Relaxed point defects in ZrNi2Si2 (I4/mmm)

Each is one defect in a periodic cell, named by the atoms that it adds and removes. Nearby atoms may have rearranged, and its site needn't be the most stable one. Unless it was free, the lattice is the bulk crystal's, which may come from another functional.

One interstitial Fe atom (FeNi26Si26Zr13), relaxed in PBEsol with the lattice free:
66
Lattice="0 0 9.6321 -9.358 -1.8903 -4.8161 1.8707 -9.4466 4.8161" pbc="T T T"
Ni -7.466 -1.882 -2.414
Si -5.604 -1.894 -1.149
Zr -7.488 -11.015 0.008
Zr -7.492 -7.544 0.008
Zr -7.493 -3.782 0.008
Zr -3.762 -3.808 0.008
Si -5.563 -9.421 1.18
Si -5.615 -5.679 1.167
Si -1.922 -5.703 1.18
Si -5.604 -1.894 1.165
Si -1.925 -1.888 1.21
Ni -7.477 -9.461 2.406
Ni -5.595 -7.56 2.402
Ni -1.889 -7.564 2.402
Ni -7.482 -5.697 2.426
Ni -0.007 -5.663 2.406
Ni -5.603 -3.786 2.376
Ni -1.889 -3.795 2.402
Ni -7.466 -1.882 2.43
Ni -3.718 -9.45 2.45
Ni -3.766 -5.674 2.45
Ni -3.752 -1.891 2.457
Ni 0.002 -1.893 2.463
Si -7.43 -3.789 3.622
Si -7.477 -11.331 3.663
Si -7.445 -7.605 3.653
Si -3.742 -7.562 3.669
Si -0.039 -7.518 3.653
Si -3.751 -3.783 3.667
Si -0.007 -3.792 3.663
Zr -5.605 -9.463 4.824
Zr -1.886 -9.426 4.824
Zr -5.598 -5.697 4.824
Zr -1.879 -5.66 4.824
Zr -5.593 -1.869 4.824
Zr -1.862 -1.895 4.824
Si -7.477 -11.331 5.985
Si -7.445 -7.605 5.996
Si -3.742 -7.562 5.98
Si -0.039 -7.518 5.996
Si -7.43 -3.789 6.026
Si -3.751 -3.783 5.981
Si -0.007 -3.792 5.985
Ni -7.477 -9.461 7.242
Ni -3.718 -9.45 7.198
Ni -0.002 -9.426 7.222
Ni -5.595 -7.56 7.246
Ni -1.889 -7.564 7.246
Ni -7.482 -5.697 7.222
Ni -3.766 -5.674 7.198
Ni -0.007 -5.663 7.242
Ni -1.889 -3.795 7.246
Ni -3.752 -1.891 7.192
Ni 0.002 -1.893 7.185
Ni -5.603 -3.786 7.273
Si -1.925 -1.888 8.438
Si -5.563 -9.421 8.468
Si -1.869 -9.444 8.482
Si -5.615 -5.679 8.482
Si -1.922 -5.703 8.468
Zr -3.742 -7.562 9.64
Zr 0.007 -7.58 9.64
Zr 0.003 -4.109 9.64
Fe 0.002 -1.893 9.64
Si -1.869 -9.444 10.799
Ni -0.002 -9.426 12.058
